Relaxed surfaces of TeSb2 (P-3m1)

Miller indices refer to the conventional cell with roughly a = 4.3 Å, c = 17.7 Å. A slab's termination, or an adsorbate's site, needn't be the most stable one. Unless it was free, the lattice is the bulk crystal's, which may come from another functional.

A (0001) slab (6 Sb and 3 Te atoms), relaxed in r2SCAN+D4 with the first 3 atoms held:
9
Lattice="4.3088 0 0 -2.1544 3.7315 0 0 0 29.5918" pbc="T T F"
Sb 0 2.488 12.749
Te 2.154 1.244 14.44
Sb 0 0 17.055
Te 0 2.488 7.152
Sb 2.154 1.244 8.813
Te 0 0 10.801
Sb 0 2.488 18.567
Sb 2.154 1.244 20.922
Sb 0 0 22.439

A (01-11) slab (18 Sb and 9 Te atoms), relaxed in r2SCAN+D4 with the first 11 atoms held:
27
Lattice="4.3088 0 0 -2.1544 18.311 0 0 0 24.9697" pbc="T T F"
Te 0 4.08 10.523
Te 0 14.991 10.793
Sb 2.154 6.894 11.208
Sb 2.154 16.9 11.666
Sb 0 8.633 12.117
Te 2.154 0.76 12.485
Sb 2.154 11.199 12.853
Sb 0 2.932 13.303
Sb 0 12.938 13.762
Te 2.154 4.841 14.176
Te 2.154 15.752 14.446
Te 2.154 14.146 7.106
Sb 0 5.478 7.995
Sb 0 15.818 7.998
Sb 2.154 7.386 8.4
Te 2.154 18.264 9.081
Sb 0 10.149 9.429
Sb 2.154 2.052 9.678
Sb 2.154 11.945 9.964
Sb 0 7.887 15.006
Sb 0 17.78 15.292
Sb 2.154 9.683 15.54
Te 0 1.568 15.889
Sb 0 12.446 16.57
Sb 2.154 4.014 16.972
Sb 2.154 14.354 16.974
Te 0 5.686 17.863

A (01-15) slab (24 Sb and 12 Te atoms), relaxed in r2SCAN+D4:
36
Lattice="4.3088 0 0 -2.1544 25.8741 0 0 0 23.8528" pbc="T T F"
Te 0 4.189 7.268
Sb 2.154 15.935 7.557
Sb 2.154 2.114 7.667
Sb 0 14.098 7.914
Te 2.154 25.726 8.168
Sb 0 23.218 8.584
Sb 2.154 11.444 8.82
Te 2.154 21.343 8.908
Sb -0.001 9.611 9.337
Te 2.155 6.995 9.585
Sb 0 5.058 10.011
Sb 0 18.75 9.968
Sb 2.154 16.896 10.337
Te 2.154 2.613 10.537
Sb 0 0.36 11.003
Sb 0 14.369 11.018
Sb 2.154 12.47 11.507
Te 0 24.093 11.505
Te 0 9.853 12.348
Sb 2.155 21.477 12.346
Sb 2.154 7.712 12.85
Sb 0 19.577 12.835
Te 0 5.459 13.316
Sb 2.155 17.05 13.516
Sb 2.155 3.014 13.842
Sb 0 15.196 13.885
Te 0 1.077 14.268
Sb 0.001 24.335 14.516
Te 2.155 12.603 14.945
Sb 2.155 22.502 15.033
Sb 0 10.728 15.269
Te 2.154 8.221 15.685
Sb 0 19.848 15.939
Sb 0 5.959 16.185
Sb 2.155 18.012 16.296
Te 2.155 3.883 16.585

A (11-23) slab (36 Sb and 18 Te atoms), relaxed in r2SCAN+D4:
54
Lattice="7.463 0 0 3.7315 19.0563 0 0 0 26.8893" pbc="T T F"
Te 9.709 13.809 7.051
Sb 4.639 15.114 7.555
Sb 8.872 8.251 8.207
Te 7.419 17.07 8.4
Sb 7.549 4.084 8.521
Sb 2.597 5.52 8.547
Sb 3.479 10.169 8.693
Te 6.043 13.029 8.838
Sb 10.093 18.991 9.143
Te 1.275 1.57 9.423
Sb 8.468 14.651 9.477
Sb 4.942 8.011 9.928
Te 3.681 16.431 10.251
Sb 7.426 9.405 10.396
Sb 3.786 3.734 10.513
Te 2.478 11.808 10.943
Sb 6.443 18.035 10.93
Sb 6.342 5.014 10.982
Sb 4.839 13.426 11.645
Te 5.142 0.491 11.66
Sb 8.677 7.307 11.93
Sb 3.704 8.736 12.414
Sb 7.552 2.9 12.515
Te 7.422 15.562 12.459
Sb 2.526 4.432 12.995
Te 6.163 11.318 13.073
Sb 10.122 17.128 13.091
Sb 8.536 12.947 13.798
Te 5.032 18.757 13.817
Sb 4.936 6.587 13.894
Sb 7.374 8.118 14.374
Te 3.772 14.514 14.43
Sb 3.759 2.282 14.475
Sb 6.249 3.712 14.959
Te 2.321 10.527 15.229
Sb 6.355 16.65 15.244
Sb 8.584 6.005 15.907
Te 8.716 18.267 15.946
Sb 4.752 12.04 15.96
Sb 3.677 7.284 16.376
Sb 7.5 1.613 16.494
Te 7.513 13.644 16.638
Sb 2.521 3.007 16.961
Sb 10.19 15.424 17.412
Te 6.188 9.449 17.467
Sb 8.564 11.084 17.746
Te 5.152 17.046 18.051
Sb 3.984 0.85 18.197
Sb 4.866 5.499 18.342
Sb 7.377 6.935 18.369
Te 3.775 13.005 18.49
Sb 6.054 2.768 18.683
Sb 6.556 14.961 19.334
Te 8.949 16.266 19.839

A (11-23) slab (36 Sb and 18 Te atoms), relaxed in r2SCAN+D4:
54
Lattice="7.463 0 0 3.7315 19.0563 0 0 0 26.8893" pbc="T T F"
Te 9.723 13.738 7.104
Sb 4.633 15.126 7.863
Sb 8.849 8.351 8.286
Te 7.404 16.967 8.393
Sb 7.534 4.314 8.473
Sb 2.619 5.678 8.546
Sb 3.485 10.187 8.743
Te 6.051 12.9 8.93
Sb 6.311 0.147 9.02
Te 1.132 1.772 9.277
Sb 8.469 14.534 9.472
Sb 4.95 8.072 10
Te 3.697 16.16 10.416
Sb 3.787 3.836 10.456
Sb 7.417 9.482 10.534
Sb 6.372 17.884 10.901
Sb 6.329 5.109 10.981
Te 2.474 11.881 11.012
Te 5.128 0.497 11.539
Sb 4.897 13.599 11.732
Sb 8.647 7.334 12.001
Sb 7.546 2.906 12.409
Sb 3.681 8.741 12.487
Te 7.389 15.557 12.454
Sb 2.525 4.433 12.955
Te 6.197 11.161 13.178
Sb 10.097 17.445 13.251
Sb 8.56 12.63 13.638
Te 4.997 18.914 13.712
Sb 4.938 6.586 13.935
Sb 3.782 2.277 14.402
Te 3.806 14.519 14.435
Sb 7.38 8.113 14.48
Sb 6.278 3.685 14.888
Sb 6.297 16.476 15.157
Te 2.335 10.522 15.35
Sb 8.597 5.91 15.908
Te 8.72 18.194 15.878
Sb 4.823 12.191 15.988
Sb 7.509 1.537 16.356
Sb 3.676 7.183 16.433
Te 7.497 13.915 16.473
Sb 2.513 2.947 16.889
Sb 10.189 15.541 17.417
Te 6.331 9.247 17.612
Sb 8.615 10.872 17.87
Te 5.144 17.175 17.959
Sb 3.978 0.832 18.147
Sb 4.844 5.341 18.344
Sb 7.392 6.705 18.416
Te 3.79 13.108 18.496
Sb 6.077 2.668 18.603
Sb 6.562 14.949 19.027
Te 8.934 16.337 19.785

A (01-16) slab (60 Sb and 30 Te atoms), relaxed in r2SCAN+D4:
90
Lattice="8.6175 0 0 0 28.6816 0 0 0 25.9414" pbc="T T F"
Te 0 28.627 7.312
Sb 4.331 18.906 7.579
Sb 8.59 18.905 7.598
Sb 6.461 17.063 8.089
Sb 6.497 26.423 8.131
Sb 2.074 26.46 8.112
Sb 2.154 17.081 8.159
Te 2.138 7.073 8.302
Te 6.477 7.074 8.3
Te 8.612 24.489 8.342
Sb 4.303 5.214 8.681
Sb 0.011 5.047 8.8
Te 4.301 24.414 8.885
Sb 4.312 14.299 9.139
Sb 8.614 14.298 9.136
Te 2.181 2.836 9.621
Te 6.433 2.832 9.62
Sb 2.127 21.789 9.678
Sb 6.49 21.826 9.669
Sb 4.311 0.446 9.856
Sb 6.463 12.516 9.921
Sb 8.616 0.793 9.973
Sb 2.154 12.533 9.991
Sb 4.335 20.009 10.244
Te 0.003 9.92 10.302
Te 4.304 9.922 10.312
Sb 8.593 19.969 10.284
Te 2.144 27.364 10.779
Te 6.467 27.357 10.786
Sb 2.156 17.474 11.012
Sb 2.149 8.084 11.114
Sb 6.466 8.097 11.078
Sb 6.465 17.516 11.079
Sb 0.005 15.653 11.631
Sb 4.308 15.654 11.633
Te 4.308 5.745 11.68
Te 8.616 5.743 11.699
Sb 4.301 24.752 11.761
Sb 0.006 24.773 11.926
Sb 2.138 22.871 12.347
Sb 6.48 22.895 12.354
Sb 2.179 3.587 12.463
Sb 6.435 3.575 12.457
Te 6.464 13.006 12.76
Te 2.157 13.089 12.872
Te 4.306 1.475 13.069
Te 8.617 1.558 13.181
Sb 0.028 10.989 13.485
Sb 4.284 10.977 13.478
Sb 4.325 20.374 13.594
Sb 8.601 20.351 13.588
Sb 6.457 18.472 14.015
Te 6.465 8.821 14.242
Sb 2.162 18.494 14.181
Te 2.155 8.819 14.262
Sb 2.155 27.591 14.308
Sb 6.458 27.592 14.31
Sb 4.314 6.48 14.828
Sb 8.614 6.467 14.863
Sb 8.616 25.73 14.863
Sb 4.307 25.772 14.93
Te 4.319 15.881 15.162
Te 8.614 15.888 15.155
Te 2.159 4.642 15.629
Te 6.46 4.644 15.64
Sb 2.128 23.237 15.698
Sb 6.488 23.276 15.658
Sb 0 2.048 16.02
Sb 4.309 2.031 15.95
Sb 6.465 13.771 15.968
Sb 2.153 14.118 16.086
Te 0.03 11.732 16.321
Te 4.283 11.728 16.321
Sb 8.591 21.419 16.273
Sb 4.336 21.457 16.263
Sb 2.151 0.265 16.803
Sb 6.467 0.266 16.805
Sb 6.452 9.517 17.142
Te 2.162 18.831 17.056
Sb 2.161 9.35 17.26
Te 4.325 7.491 17.64
Te 8.604 7.49 17.642
Te 6.468 18.757 17.6
Sb 4.389 16.785 17.829
Sb 8.584 16.822 17.811
Sb 4.309 26.165 17.783
Sb 0.002 26.183 17.853
Sb 6.491 24.34 18.343
Sb 2.132 24.34 18.363
Te 6.463 14.619 18.63

A (02-23) slab (36 Sb and 18 Te atoms), relaxed in r2SCAN+D4 with the first 21 atoms held:
54
Lattice="4.3088 0 0 -2.1544 37.5605 0 0 0 26.3387" pbc="T T F"
Sb 0 29.761 11.34
Sb 2.154 17.095 11.385
Te 0 4.226 11.494
Sb 2.154 7.092 11.902
Te 0 19.336 11.989
Sb 2.154 31.58 12.075
Te 0 34.447 12.483
Sb 0 8.911 12.638
Sb 2.154 21.577 12.592
Sb 2.154 11.537 13.121
Sb 2.154 36.432 13.166
Te 0 23.562 13.275
Sb 2.154 26.429 13.683
Te 2.154 1.112 13.77
Sb 0 13.356 13.856
Te 2.154 16.223 14.264
Sb 0 3.353 14.373
Sb 0 28.248 14.418
Sb 0 18.207 14.947
Sb 2.154 30.873 14.902
Te 2.154 5.338 15.056
Te 2.154 13.703 7.296
Sb 0 15.535 7.962
Te 2.154 18.01 8.677
Sb 0 5.378 8.842
Te 2.154 33.125 9.014
Sb 2.154 7.319 9.06
Sb 0 20.3 9.117
Te 2.154 22.289 9.62
Sb 0 34.935 9.621
Sb 0 10.161 9.786
Sb 2.154 12.017 10.141
Sb 0 24.895 10.465
Te 2.154 37.508 10.497
Te 0 15.007 10.811
Sb 2.154 2.122 10.869
Sb 2.154 26.77 10.86
Te 2.154 20.431 15.371
Sb 0 8.451 15.587
Sb 0 32.717 15.565
Sb 2.154 10.311 15.908
Sb 0 22.856 16.242
Te 2.154 35.551 16.295
Sb 2.154 0.115 16.746
Sb 0 13.166 16.718
Te 2.154 24.691 16.777
Sb 2.154 15.094 16.946
Te 0 2.292 17.077
Sb 0 27.761 17.302
Sb 2.154 29.611 17.644
Sb 2.154 4.8 17.922
Sb 0 32.397 18.415
Te 0 6.567 18.624
Sb 2.154 34.302 18.843

A (02-23) slab (36 Sb and 18 Te atoms), relaxed in r2SCAN+D4 with the first 24 atoms held:
54
Lattice="4.3088 0 0 -2.1544 37.5605 0 0 0 25.7583" pbc="T T F"
Te 0 15.111 10.702
Sb 2.154 2.241 10.811
Sb 2.154 27.136 10.857
Sb 0 29.761 11.34
Sb 2.154 17.095 11.385
Te 0 4.226 11.494
Sb 2.154 7.092 11.902
Te 0 19.336 11.989
Sb 2.154 31.58 12.075
Te 0 34.447 12.483
Sb 0 8.911 12.638
Sb 2.154 21.577 12.592
Sb 2.154 11.537 13.121
Sb 2.154 36.432 13.166
Te 0 23.562 13.275
Sb 2.154 26.429 13.683
Te 2.154 1.112 13.77
Sb 0 13.356 13.856
Te 2.154 16.223 14.264
Sb 0 3.353 14.373
Sb 0 28.248 14.418
Sb 0 18.207 14.947
Sb 2.154 30.873 14.902
Te 2.154 5.338 15.056
Te 2.153 13.823 7.212
Sb -0.002 15.646 7.862
Sb 2.154 28.198 8.106
Sb 0 30.076 8.474
Te 2.154 18.116 8.694
Sb 0 5.366 8.816
Sb 2.154 7.297 9.053
Sb 0.004 20.384 9.151
Te 2.154 33.191 9.232
Sb 0 35.144 9.628
Te 2.156 22.394 9.702
Sb 0 10.156 9.822
Sb 2.154 12.018 10.157
Te 0 0.009 10.334
Sb 0 25.279 10.322
Te 2.154 20.439 15.424
Sb 0 32.73 15.436
Sb 0.001 8.43 15.602
Sb 2.154 10.292 15.936
Sb 0 22.865 16.13
Te 2.153 35.615 16.057
Te 2.154 24.818 16.526
Sb 2.15 0.064 16.607
Sb 0 13.151 16.705
Sb 2.155 15.082 16.942
Te 0.001 2.333 17.064
Sb 0 27.933 17.284
Sb 2.155 29.811 17.652
Sb 2.156 4.802 17.896
Te 0.002 6.625 18.547

A (01-12) slab (18 Sb and 9 Te atoms), relaxed in r2SCAN+D4 with the first 11 atoms held:
27
Lattice="4.3088 0 0 0 19.4182 0 0 0 24.4714" pbc="T T F"
Sb 2.154 12.2 10.442
Te 0 15.092 10.585
Sb 2.154 17.131 11.083
Te 0 0 11.479
Sb 2.154 2.287 11.874
Te 0 4.326 12.372
Sb 2.154 7.218 12.516
Sb 0 9.097 13.081
Sb 2.154 11.756 13.321
Sb 0 13.634 13.887
Te 2.154 16.527 14.03
Te 2.154 13.425 7.286
Sb 0 15.312 7.709
Te 2.154 17.861 8.289
Sb 0 0.688 8.501
Te 2.154 2.727 8.92
Sb 0 5.421 9.473
Sb 2.154 7.323 9.672
Sb 0 10.317 10.113
Sb 0 18.738 14.502
Te 2.154 1.454 14.821
Sb 0 3.98 15.41
Te 2.154 5.845 15.77
Sb 0 8.941 16.051
Sb 2.154 10.798 16.211
Sb 0 13.73 16.735
Sb 2.154 15.675 16.785

A (01-17) slab (30 Sb and 15 Te atoms), relaxed in r2SCAN+D4:
45
Lattice="4.3088 0 0 -2.1544 31.6804 0 0 0 25.9295" pbc="T T F"
Te -0.001 3.983 7.272
Sb 0 18.741 7.836
Sb 2.154 2.063 8.028
Sb 2.154 16.98 8.509
Te 2.154 31.571 8.959
Te 2.153 7.176 9.271
Sb -0.001 14.518 9.701
Sb 2.156 21.974 9.716
Sb -0.001 29.25 9.79
Sb 0 5.251 9.974
Sb 2.155 12.757 10.422
Sb 0.002 20.167 10.36
Te 2.155 27.438 10.487
Te 2.153 3.027 10.818
Te 0 10.185 11.21
Sb 2.155 17.791 11.52
Sb 0 0.856 11.699
Sb 0.002 24.941 11.669
Sb 2.156 8.313 11.991
Sb 0.001 15.95 12.217
Sb 2.156 23.169 12.355
Te 0 30.537 12.567
Te 0 6.153 12.965
Te 2.155 13.45 13.362
Sb -0.002 20.818 13.574
Sb 2.153 28.037 13.712
Sb 2.152 3.994 13.939
Sb 0 11.45 14.23
Sb 2.152 19.045 14.261
Sb -0.001 26.196 14.41
Te 0 2.121 14.719
Te 2.155 9.279 15.111
Te 0 16.549 15.443
Sb -0.001 31.23 15.507
Sb 2.152 23.82 15.569
Sb 0 7.056 15.956
Sb 2.156 14.737 16.14
Sb -0.001 22.013 16.213
Sb 2.155 29.468 16.229
Te 2.156 5.131 16.659
Te 0 12.416 16.97
Sb 0.001 27.006 17.421
Sb 2.154 10.244 17.902
Sb 2.155 25.246 18.094
Te 0.001 8.324 18.658

A (01-17) slab (30 Sb and 15 Te atoms), relaxed in r2SCAN+D4:
45
Lattice="4.3088 0 0 -2.1544 31.6804 0 0 0 25.9295" pbc="T T F"
Te 0 4.019 7.288
Sb 0 18.763 7.81
Sb 2.155 2.065 8.073
Sb 2.154 16.996 8.47
Te 2.154 31.594 8.931
Te 2.154 7.186 9.251
Sb 0 14.531 9.729
Sb 2.154 21.991 9.708
Sb 0 29.196 9.7
Sb 0 5.246 9.961
Sb 0 20.184 10.348
Te 2.154 27.406 10.364
Sb 2.154 12.779 10.496
Te 2.154 3.031 10.822
Te 0 10.2 11.225
Sb 2.154 17.797 11.481
Sb 0 0.821 11.688
Sb 0 24.957 11.707
Sb 2.154 8.306 11.956
Sb 0 15.979 12.215
Sb 2.154 23.173 12.358
Te 0 30.497 12.506
Te 0 6.153 12.965
Te 2.154 13.49 13.423
Sb 0 20.814 13.571
Sb 2.154 28.008 13.715
Sb 2.154 4 13.973
Sb 0 11.485 14.242
Sb 2.154 19.03 14.222
Sb 0 26.19 14.449
Te 0 2.106 14.705
Te 2.154 9.275 15.107
Sb 0 31.208 15.433
Te 0 16.581 15.565
Sb 2.154 23.803 15.581
Sb 0 7.06 15.969
Sb 2.154 14.791 16.23
Sb 0 21.995 16.222
Sb 2.155 29.456 16.201
Te 2.154 5.121 16.679
Te 0 12.393 16.998
Sb 0 26.991 17.46
Sb 2.154 10.241 17.857
Sb 2.155 25.224 18.12
Te 0 8.287 18.642

A (01-14) slab (48 Sb and 24 Te atoms), relaxed in r2SCAN+D4 with the first 26 atoms held:
72
Lattice="4.3088 0 0 0 46.6542 0 0 0 25.7505" pbc="T T F"
Sb 0 18.513 11.149
Sb 0 41.84 11.149
Sb 2.154 16.551 11.164
Sb 2.154 39.878 11.164
Sb 2.154 11.977 11.734
Sb 0 13.939 11.719
Sb 2.154 35.305 11.734
Sb 0 37.266 11.719
Te 0 9.172 12.452
Te 0 32.499 12.452
Sb 2.154 7.077 12.577
Sb 2.154 30.404 12.577
Te 0 4.775 12.875
Te 0 28.102 12.875
Sb 2.154 2.474 13.173
Sb 2.154 25.801 13.173
Te 0 0.378 13.299
Te 0 23.706 13.299
Sb 0 18.938 14.031
Sb 2.154 20.9 14.016
Sb 0 42.265 14.031
Sb 2.154 44.227 14.016
Sb 0 14.365 14.602
Sb 2.154 16.327 14.587
Sb 0 37.692 14.602
Sb 2.154 39.654 14.587
Te 0 46.455 7.275
Te 0 18.878 7.673
Sb 2.154 44.107 7.709
Sb 2.154 20.788 7.843
Te 0 42.076 8.025
Sb 2.154 15.86 8.34
Sb 2.154 39.204 8.352
Sb 0 14.004 8.632
Sb 0 37.34 8.735
Sb 2.154 11.156 9.015
Sb 2.154 34.499 9.01
Te 2.154 29.86 9.424
Te 2.154 6.555 9.537
Sb 0 9.266 9.462
Sb 0 32.607 9.546
Sb 0 4.599 9.694
Sb 0 27.923 9.847
Sb 0 0.042 10.002
Sb 0 23.359 10.065
Te 2.154 25.506 10.15
Te 2.154 2.316 10.238
Te 2.154 44.615 10.533
Te 2.154 21.251 10.615
Te 2.154 11.626 15.136
Te 2.154 34.916 15.217
Te 2.154 30.562 15.512
Te 2.154 7.372 15.601
Sb 0 9.519 15.686
Sb 0 32.836 15.748
Sb 0 4.954 15.904
Sb 0 28.279 16.057
Sb 0 0.27 16.204
Te 2.154 26.323 16.214
Te 2.154 3.018 16.326
Sb 0 23.612 16.289
Sb 2.154 21.721 16.736
Sb 2.154 45.033 16.741
Sb 0 42.192 17.016
Sb 0 18.874 17.119
Sb 2.154 17.018 17.411
Sb 2.154 40.328 17.399
Te 0 37.455 17.726
Sb 2.154 12.09 17.908
Sb 2.154 35.424 18.041
Te 0 14 18.077
Te 0 33.077 18.476

A (01-15) slab (48 Sb and 24 Te atoms), relaxed in r2SCAN+D4:
72
Lattice="8.6175 0 0 -2.1544 25.8741 0 0 0 24.6214" pbc="T T F"
Te 0.001 0.05 7.32
Te 6.457 21.562 7.761
Sb -0.004 23.424 7.792
Sb 4.294 23.414 7.794
Sb 6.484 11.45 7.905
Sb 2.132 11.45 7.903
Te 2.149 21.408 8.032
Sb 0 9.547 8.398
Sb 4.308 9.58 8.385
Te 2.137 6.72 8.716
Te 6.479 6.721 8.718
Sb -0.001 4.836 9.247
Sb 4.308 4.861 9.297
Sb 0.007 18.917 9.252
Sb 4.301 18.917 9.26
Sb 2.154 17.059 9.438
Sb 6.463 17.056 9.442
Sb -0.003 0.307 10.017
Te 2.182 2.545 9.995
Te 6.433 2.542 9.995
Sb 4.306 0.263 10.053
Sb -0.006 14.343 10.105
Sb 4.312 14.329 10.121
Sb 2.141 12.462 10.563
Sb 6.475 12.456 10.568
Te 0.02 24.092 10.564
Te 4.285 24.093 10.565
Te 4.307 9.729 11.231
Te 0.001 9.825 11.356
Sb 2.154 21.537 11.742
Sb 6.465 21.527 11.75
Sb 2.122 7.695 11.765
Sb 6.496 7.699 11.763
Sb 0.005 19.619 12.161
Sb 4.306 19.627 12.167
Te -0.001 5.359 12.302
Te 4.309 5.404 12.319
Sb 2.149 17.018 12.46
Sb 6.466 17.01 12.455
Sb 2.187 3.068 12.856
Sb 6.431 3.064 12.858
Sb 0.001 15.1 12.879
Sb 4.307 15.11 12.872
Te 4.307 0.938 13.265
Te 0.002 1.034 13.39
Te 2.135 12.545 14.057
Te 6.487 12.544 14.057
Sb 0.013 24.175 14.059
Sb 4.297 24.181 14.054
Sb 2.16 22.294 14.516
Sb 6.459 22.308 14.5
Te 2.126 8.218 14.626
Te 6.493 8.221 14.627
Sb 0.003 10.5 14.568
Sb 4.311 10.456 14.605
Sb 0.001 19.578 15.183
Sb 4.309 19.581 15.18
Sb 0.001 5.902 15.324
Sb 4.309 5.927 15.374
Sb 2.147 17.72 15.37
Sb 6.471 17.72 15.361
Te 2.172 4.043 15.905
Te 6.447 4.042 15.904
Sb 0.001 1.182 16.237
Sb 4.309 1.216 16.223
Te 0.005 15.229 16.589
Sb 0.022 25.187 16.718
Sb 4.288 25.187 16.716
Sb 2.158 13.213 16.829
Sb 6.478 13.224 16.827
Te 4.315 15.075 16.86
Te 4.308 10.713 17.301

A (01-12) slab (18 Sb and 9 Te atoms), relaxed in r2SCAN+D4 with the first 11 atoms held:
27
Lattice="4.3088 0 0 0 19.4182 0 0 0 24.3743" pbc="T T F"
Sb 0 9.097 10.344
Sb 2.154 11.756 10.585
Sb 0 13.634 11.15
Te 2.154 16.527 11.293
Sb 0 18.565 11.792
Te 2.154 1.434 12.187
Sb 0 3.721 12.582
Te 2.154 5.76 13.081
Sb 0 8.652 13.224
Sb 2.154 10.531 13.789
Sb 0 13.19 14.03
Sb 0 9.876 7.509
Sb 2.154 11.784 7.704
Te 0 14.858 8.237
Sb 2.154 16.872 8.384
Te 0 19.226 8.921
Sb 2.154 2.174 9.208
Te 0 4.164 9.522
Sb 2.154 7.206 9.982
Sb 2.154 15.08 14.392
Te 0 18.122 14.852
Sb 2.154 0.694 15.166
Te 0 3.061 15.453
Sb 2.154 5.414 15.99
Te 0 7.429 16.138
Sb 2.154 10.503 16.671
Sb 0 12.41 16.865

A (01-14) slab (24 Sb and 12 Te atoms), relaxed in r2SCAN+D4 with the first 14 atoms held:
36
Lattice="4.3088 0 0 0 23.3271 0 0 0 25.0332" pbc="T T F"
Sb 2.154 7.202 10.593
Sb 0 9.164 10.578
Te 0 4.397 11.311
Sb 2.154 2.302 11.436
Te 0 0 11.734
Sb 2.154 21.026 12.032
Te 0 18.93 12.158
Sb 0 14.163 12.89
Sb 2.154 16.125 12.875
Sb 2.154 11.552 13.446
Sb 0 9.59 13.461
Te 2.154 6.784 14.178
Sb 0 4.689 14.304
Te 2.154 2.388 14.602
Sb 2.154 11.203 7.335
Sb 0 9.34 7.559
Sb 2.154 6.464 7.856
Sb 0 4.568 8.292
Te 2.154 1.807 8.501
Sb 0 23.061 8.783
Te 2.154 20.811 9.128
Sb 0 18.312 9.163
Te 2.154 16.416 9.367
Sb 0 13.706 9.966
Sb 2.154 11.822 10.203
Sb 0 23.292 15.051
Sb 0 18.729 15.237
Te 2.154 21.305 15.286
Sb 2.154 16.855 15.634
Sb 0 14.13 16.064
Sb 2.154 12.276 16.278
Te 0 9.383 16.821
Sb 2.154 7.427 16.976
Te 0 4.865 17.227
Sb 2.154 2.654 17.615
Te 0 0.546 17.837

A (01-16) slab (30 Sb and 15 Te atoms), relaxed in r2SCAN+D4 with the first 16 atoms held:
45
Lattice="4.3088 0 0 0 28.6816 0 0 0 25.7156" pbc="T T F"
Sb 2.154 8.021 11.053
Sb 2.154 17.486 11.172
Sb 0 15.567 11.579
Te 0 5.826 11.805
Sb 0 24.766 12.03
Sb 2.154 22.847 12.437
Sb 2.154 3.63 12.557
Te 2.154 12.962 12.843
Te 0 1.602 13.099
Sb 0 10.934 13.385
Sb 0 20.399 13.504
Sb 2.154 18.48 13.911
Te 2.154 8.738 14.137
Sb 2.154 27.679 14.363
Sb 0 25.759 14.77
Sb 0 6.543 14.889
Te 0 28.545 7.314
Sb 0 18.894 7.614
Sb 2.154 17.089 8.177
Sb 2.154 26.365 8.19
Te 2.154 7.022 8.264
Sb 0 5.108 8.773
Te 0 24.416 8.922
Sb 0 14.252 9.068
Te 2.154 2.884 9.685
Sb 2.154 21.839 9.731
Sb 0 0.666 9.949
Sb 2.154 12.484 9.899
Te 0 9.889 10.3
Sb 0 19.997 10.295
Te 2.154 27.375 10.854
Te 0 15.879 14.972
Te 2.154 4.661 15.658
Sb 2.154 23.218 15.741
Sb 0 2.067 15.983
Sb 2.154 13.962 15.95
Te 0 11.793 16.239
Sb 0 21.374 16.243
Sb 2.154 0.308 16.874
Sb 2.154 9.503 17.12
Te 2.154 18.704 17.417
Sb 0 16.789 17.621
Te 0 7.603 17.675
Sb 0 26.172 17.73
Sb 2.154 24.39 18.388

A (01-13) slab (24 Sb and 12 Te atoms), relaxed in r2SCAN+D4 with the first 18 atoms held:
36
Lattice="4.3088 0 0 -2.1544 21.1349 0 0 0 24.1288" pbc="T T F"
Sb 0 5.314 10.329
Te 0 14.745 10.305
Sb 0 9.922 10.384
Sb 0 0.344 10.499
Sb 2.154 16.838 10.465
Te 0 19.158 10.482
Sb 2.154 7.26 10.58
Sb 2.154 11.868 10.635
Te 2.154 2.437 10.659
Sb 2.154 7.29 13.494
Sb 2.154 11.899 13.549
Te 2.154 16.721 13.47
Te 0 0 13.647
Sb 0 18.814 13.63
Sb 2.154 2.321 13.664
Sb 0 9.236 13.745
Te 0 4.414 13.824
Sb 0 13.845 13.8
Te 2.152 12.572 7.333
Sb -0.001 14.54 7.423
Sb 0.001 4.94 7.513
Sb 0 9.646 7.501
Te 2.155 17.061 7.485
Sb -0.001 19.285 7.455
Te 0 0.265 7.559
Sb 2.154 3.003 7.631
Sb 2.154 7.759 7.561
Sb 2.154 16.156 16.497
Te 2.154 2.098 16.644
Sb 0 9.513 16.628
Sb 2.155 11.4 16.568
Sb -0.001 14.218 16.616
Te 0 18.894 16.569
Sb 0.001 4.618 16.706
Sb 2.155 21.009 16.674
Te 2.156 6.587 16.796

A (21-31) slab (48 Sb and 24 Te atoms), relaxed in r2SCAN+D4 with the first 28 atoms held:
72
Lattice="11.3999 0 0 4.0714 17.9822 0 0 0 26.5694" pbc="T T F"
Te 10.586 17.54 11.176
Te 13.028 13.864 11.358
Sb 4.071 9.708 11.503
Sb 6.514 5.803 11.667
Sb 8.957 1.474 11.798
Sb 4.071 15.513 11.959
Sb 6.514 11.183 12.09
Sb 8.957 7.279 12.255
Te 11.4 3.123 12.399
Te 6.514 17.429 12.582
Te 8.957 13.753 12.764
Sb 11.4 9.597 12.909
Sb 2.443 5.693 13.073
Sb 4.886 1.363 13.204
Sb 11.4 15.402 13.365
Sb 13.843 11.073 13.496
Sb 4.886 7.168 13.661
Te 7.329 3.012 13.805
Te 13.843 17.318 13.988
Te 4.886 13.643 14.17
Sb 7.329 9.486 14.315
Sb 9.771 5.582 14.479
Sb 0.814 1.253 14.61
Sb 7.329 15.291 14.771
Sb 9.771 10.962 14.902
Sb 12.214 7.058 15.067
Te 3.257 2.901 15.211
Te 9.771 17.208 15.394
Te 13.695 14.21 7.102
Sb 7.338 5.798 7.793
Sb 4.597 15.731 7.858
Te 7.372 17.724 8.387
Sb 9.289 7.782 8.482
Te 9.688 14.071 8.472
Sb 12.31 9.858 8.869
Sb 3.169 5.666 9.02
Sb 12.088 15.443 9.042
Sb 5.732 1.972 9.073
Sb 5.502 7.262 9.409
Te 8.123 3.51 9.46
Sb 3.012 11.553 9.546
Te 14.659 17.572 9.558
Sb 8.003 10.127 9.745
Te 5.695 13.996 9.861
Sb 1.691 1.233 10.219
Sb 10.559 5.969 10.287
Sb 8.173 15.682 10.301
Sb 10.518 11.207 10.62
Te 3.985 3.357 10.83
Sb 13.027 7.419 10.757
Te 12.301 13.408 15.739
Sb 3.258 9.347 15.812
Sb 5.768 5.559 15.95
Sb 8.113 1.083 16.268
Sb 5.726 10.797 16.282
Sb 14.595 15.532 16.35
Te 10.591 2.769 16.708
Sb 8.283 6.639 16.825
Sb 1.874 5.212 17.024
Te 5.698 17.175 17.011
Te 8.163 13.255 17.109
Sb 10.783 9.503 17.161
Sb 4.198 1.323 17.527
Sb 13.117 11.1 17.55
Sb 10.554 14.793 17.497
Sb 3.976 6.907 17.7
Te 6.598 2.694 18.098
Sb 6.996 8.983 18.087
Te 12.985 17.023 18.183
Sb 0.289 1.034 18.712
Sb 8.948 10.967 18.776
Te 2.59 2.556 19.467
